Crystal record: Ta3NbRh4In2 (Amm2)

This crystal was built from Ta2Rh2In (I4/mmm; itself a constructed crystal) by replacing 25% of the Ta by Nb in an ordered pattern.

How was it computed?
The geometry is from r2SCAN (our DFT code, 500 eV cutoff) under symmetry constraints. Values from PBEsol (our DFT code) and the machine-learned potential PET-OMat-S follow a separate relaxation.

Computing times, on virtual CPUs of a shared AMD EPYC server
Method | k-points | One run
r2SCAN (our DFT code) | 7×7×7 | 2.6 min on 1 CPU
PBEsol (our DFT code) | 7×7×7 | 87 s on 1 CPU
r2SCAN+rVV10 (VASP) | 7×7×7 | not given
PET-OMat-S | n/a | 1 s on 1 CPU
One run is the wall time to compute the 10-atom cell from scratch, at fixed geometry with those k-points, plus any analysis of its bands, orbitals and charges, which differs between methods.

The density of states is a broadened average over interpolated bands, and can be 20% or more from the value at the Fermi level itself.

Where are the atoms?
The crystal is orthorhombic (Amm2). Its primitive cell in JSON:
{"lattice_angstrom": [[-3.1488, 3.1488, 0.0], [-3.1495, -3.1495, 0.0], [1.5748, 1.5748, 8.5234]], "species": ["Rh", "Rh", "Rh", "Rh", "In", "In", "Nb", "Ta", "Ta", "Ta"], "fractional": [[0.0, 0.3898, 0.7797], [0.5, 0.8889, 0.7777], [0.5, 0.1106, 0.2211], [0.0, 0.6095, 0.219], [0.0, 0.0005, 0.001], [0.5, 0.4998, 0.9996], [0.0, 0.1975, 0.395], [0.5, 0.6957, 0.3914], [0.5, 0.3039, 0.6077], [0.0, 0.8039, 0.6078]]}

What does the calculation predict?
Method | Formation energy (eV/atom) | Volume per atom (Å³) | Bulk modulus (GPa) | Density of states within 0.4 eV of E_F (states/eV per atom)
r2SCAN | −0.460 | 16.91 | n/a | 0.66
PBEsol | −0.398 | 16.60 | 174 | 0.74
PET-OMat-S | −0.411 | 17.23 | 148 | n/a

It has no band gap in r2SCAN, and the states at the Fermi level are mainly Rh d and Ta d.

What is known of its stability?
At 0 K, r2SCAN finds no imaginary vibration at the zone centre.